Relaxed surfaces of GaCo5Mn6 (P3m1)

Miller indices refer to the conventional cell with roughly a = 4.1 Å, c = 10.1 Å. A slab's termination, or an adsorbate's site, needn't be the most stable one. Unless it was free, the lattice is the bulk crystal's, which may come from another functional.

A (11-20) slab with Cl added as an adsorbate (1 Cl, 25 Co, 5 Ga and 30 Mn atoms, net moment 93.1 μB), relaxed in RPBE with the first 36 atoms held:
61
Lattice="7.0924 0 0 0 10.0528 0 0 0 22.4696" pbc="T T F"
Ga 7.084 0.024 5.829
Mn 2.356 3.331 5.785
Mn 0.027 5.08 5.799
Mn 4.696 1.609 5.904
Mn 4.748 4.179 5.92
Co 2.39 5.876 5.946
Mn 4.746 6.72 5.874
Mn 2.383 8.396 5.912
Co 4.775 9.162 5.939
Co 2.32 0.88 5.968
Co 0.01 2.532 5.964
Co 7.073 7.579 5.98
Mn 1.159 1.636 7.943
Co 3.516 2.551 7.936
Mn 5.901 3.327 7.916
Mn 1.18 4.189 7.93
Mn 3.548 5.056 7.913
Co 5.93 5.854 7.928
Mn 1.191 6.708 7.92
Co 1.18 9.176 7.95
Co 5.901 0.87 7.961
Co 3.56 7.505 7.955
Mn 5.917 8.386 7.95
Ga 3.543 10.041 7.957
Co 2.353 0.888 9.985
Mn 4.711 1.641 9.985
Co 7.076 2.559 9.985
Mn 2.351 3.33 9.985
Mn 4.723 4.183 9.985
Mn 7.09 5.055 9.985
Co 2.368 5.849 9.985
Mn 4.738 6.699 9.985
Co 0.006 7.495 9.985
Mn 2.359 8.379 9.985
Co 4.731 9.161 9.985
Ga 7.09 10.038 9.985
Co 5.897 0.877 12.016
Mn 1.165 1.628 12.024
Co 3.521 2.547 12.039
Mn 1.178 4.188 12.036
Co 5.932 5.854 12.036
Mn 1.195 6.708 12.049
Co 3.557 7.507 12.022
Mn 5.91 8.392 12.017
Co 1.184 9.169 12.019
Ga 3.544 10.042 12.018
Mn 5.899 3.325 12.05
Mn 3.549 5.056 12.052
Co 2.307 0.895 14.011
Co 0.019 2.533 13.984
Mn 4.751 4.185 14.028
Co 2.388 5.863 14.018
Co 7.056 7.584 13.968
Co 4.801 9.139 14.045
Ga 0.001 0.024 14.104
Mn 4.729 1.645 14.118
Mn 4.741 6.702 14.088
Mn 2.356 8.364 14.094
Mn 2.356 3.339 14.16
Mn 0.021 5.084 14.179
Cl 3.581 0.075 15.782

A (11-20) slab with Cl added as an adsorbate (1 Cl, 25 Co, 5 Ga and 30 Mn atoms, net moment 93.5 μB), relaxed in RPBE with the first 36 atoms held:
61
Lattice="7.0924 0 0 0 10.0528 0 0 0 22.4696" pbc="T T F"
Ga 7.084 0.024 5.829
Mn 2.356 3.331 5.785
Mn 0.027 5.08 5.799
Mn 4.696 1.609 5.904
Mn 4.748 4.179 5.92
Co 2.39 5.876 5.946
Mn 4.746 6.72 5.874
Mn 2.383 8.396 5.912
Co 4.775 9.162 5.939
Co 2.32 0.88 5.968
Co 0.01 2.532 5.964
Co 7.073 7.579 5.98
Mn 1.159 1.636 7.943
Co 3.516 2.551 7.936
Mn 5.901 3.327 7.916
Mn 1.18 4.189 7.93
Mn 3.548 5.056 7.913
Co 5.93 5.854 7.928
Mn 1.191 6.708 7.92
Co 1.18 9.176 7.95
Co 5.901 0.87 7.961
Co 3.56 7.505 7.955
Mn 5.917 8.386 7.95
Ga 3.543 10.041 7.957
Co 2.353 0.888 9.985
Mn 4.711 1.641 9.985
Co 7.076 2.559 9.985
Mn 2.351 3.33 9.985
Mn 4.723 4.183 9.985
Mn 7.09 5.055 9.985
Co 2.368 5.849 9.985
Mn 4.738 6.699 9.985
Co 0.006 7.495 9.985
Mn 2.359 8.379 9.985
Co 4.731 9.161 9.985
Ga 7.09 10.038 9.985
Co 5.907 0.873 12.018
Mn 1.157 1.635 12.032
Co 3.504 2.563 12.049
Mn 3.546 5.061 12.047
Co 3.56 7.506 12.01
Mn 5.92 8.384 12.017
Co 1.185 9.176 12.016
Ga 3.549 10.045 12.006
Mn 5.905 3.317 12.058
Mn 1.175 4.18 12.05
Co 5.94 5.849 12.051
Mn 1.191 6.706 12.052
Co 2.333 0.855 13.996
Co 0.01 2.517 14.042
Mn 4.726 4.193 13.997
Co 2.407 5.895 14.008
Co 7.066 7.576 13.993
Mn 2.389 8.391 14.05
Co 4.775 9.161 14.03
Ga 7.087 0.019 14.123
Mn 4.698 1.608 14.063
Mn 4.744 6.721 14.096
Mn 2.407 3.311 14.216
Mn 7.086 5.105 14.202
Cl 0.854 3.725 16.009

A (11-20) slab with Cl added as an adsorbate (1 Cl, 25 Co, 5 Ga and 30 Mn atoms, net moment 94.4 μB), relaxed in RPBE with the first 36 atoms held:
61
Lattice="7.0924 0 0 0 10.0528 0 0 0 22.4696" pbc="T T F"
Ga 7.084 0.024 5.829
Mn 2.356 3.331 5.785
Mn 0.027 5.08 5.799
Mn 4.696 1.609 5.904
Mn 4.748 4.179 5.92
Co 2.39 5.876 5.946
Mn 4.746 6.72 5.874
Mn 2.383 8.396 5.912
Co 4.775 9.162 5.939
Co 2.32 0.88 5.968
Co 0.01 2.532 5.964
Co 7.073 7.579 5.98
Mn 1.159 1.636 7.943
Co 3.516 2.551 7.936
Mn 5.901 3.327 7.916
Mn 1.18 4.189 7.93
Mn 3.548 5.056 7.913
Co 5.93 5.854 7.928
Mn 1.191 6.708 7.92
Co 1.18 9.176 7.95
Co 5.901 0.87 7.961
Co 3.56 7.505 7.955
Mn 5.917 8.386 7.95
Ga 3.543 10.041 7.957
Co 2.353 0.888 9.985
Mn 4.711 1.641 9.985
Co 7.076 2.559 9.985
Mn 2.351 3.33 9.985
Mn 4.723 4.183 9.985
Mn 7.09 5.055 9.985
Co 2.368 5.849 9.985
Mn 4.738 6.699 9.985
Co 0.006 7.495 9.985
Mn 2.359 8.379 9.985
Co 4.731 9.161 9.985
Ga 7.09 10.038 9.985
Co 5.903 0.869 12.013
Mn 1.153 1.644 12.037
Co 3.517 2.55 12.044
Mn 5.902 3.323 12.031
Mn 1.17 4.191 12.05
Co 3.561 7.508 12.011
Mn 5.922 8.383 12.012
Co 1.183 9.185 12.018
Ga 3.542 10.04 12.01
Mn 3.556 5.053 12.057
Co 5.941 5.846 12.056
Mn 1.194 6.709 12.057
Co 2.303 0.868 14.011
Co 7.089 2.535 14.037
Co 2.41 5.891 14.015
Co 7.073 7.593 13.997
Co 4.779 9.15 14.024
Ga 7.072 0.03 14.136
Mn 4.675 1.56 14.063
Mn 4.749 4.174 14.051
Mn 4.748 6.735 14.081
Mn 2.387 8.4 14.059
Mn 2.364 3.334 14.161
Mn 0.07 5.131 14.202
Cl 6.214 3.682 15.923

A (11-20) slab (25 Co, 5 Ga and 30 Mn atoms, net moment 93.8 μB), relaxed in RPBE with the first 36 atoms held:
60
Lattice="7.0924 0 0 0 10.0528 0 0 0 22.4696" pbc="T T F"
Ga 7.084 0.024 5.829
Mn 2.356 3.331 5.785
Mn 0.027 5.08 5.799
Mn 4.696 1.609 5.904
Mn 4.748 4.179 5.92
Co 2.39 5.876 5.946
Mn 4.746 6.72 5.874
Mn 2.383 8.396 5.912
Co 4.775 9.162 5.939
Co 2.32 0.88 5.968
Co 0.01 2.532 5.964
Co 7.073 7.579 5.98
Mn 1.159 1.636 7.943
Co 3.516 2.551 7.936
Mn 5.901 3.327 7.916
Mn 1.18 4.189 7.93
Mn 3.548 5.056 7.913
Co 5.93 5.854 7.928
Mn 1.191 6.708 7.92
Co 1.18 9.176 7.95
Co 5.901 0.87 7.961
Co 3.56 7.505 7.955
Mn 5.917 8.386 7.95
Ga 3.543 10.041 7.957
Co 2.353 0.888 9.985
Mn 4.711 1.641 9.985
Co 7.076 2.559 9.985
Mn 2.351 3.33 9.985
Mn 4.723 4.183 9.985
Mn 7.09 5.055 9.985
Co 2.368 5.849 9.985
Mn 4.738 6.699 9.985
Co 0.006 7.495 9.985
Mn 2.359 8.379 9.985
Co 4.731 9.161 9.985
Ga 7.09 10.038 9.985
Co 5.902 0.871 12.011
Mn 1.16 1.635 12.026
Co 3.516 2.552 12.035
Mn 1.18 4.189 12.039
Co 5.932 5.855 12.042
Co 3.561 7.505 12.016
Mn 5.917 8.387 12.019
Co 1.18 9.175 12.023
Ga 3.543 10.042 12.016
Mn 5.9 3.326 12.054
Mn 3.549 5.055 12.059
Mn 1.193 6.708 12.051
Co 2.319 0.879 14.007
Co 0.014 2.536 14.003
Mn 4.751 4.179 14.046
Co 2.394 5.876 14.025
Co 7.074 7.583 13.989
Co 4.778 9.161 14.034
Ga 7.084 0.028 14.141
Mn 4.695 1.609 14.066
Mn 4.747 6.719 14.096
Mn 2.388 8.396 14.059
Mn 2.359 3.33 14.185
Mn 0.028 5.082 14.173
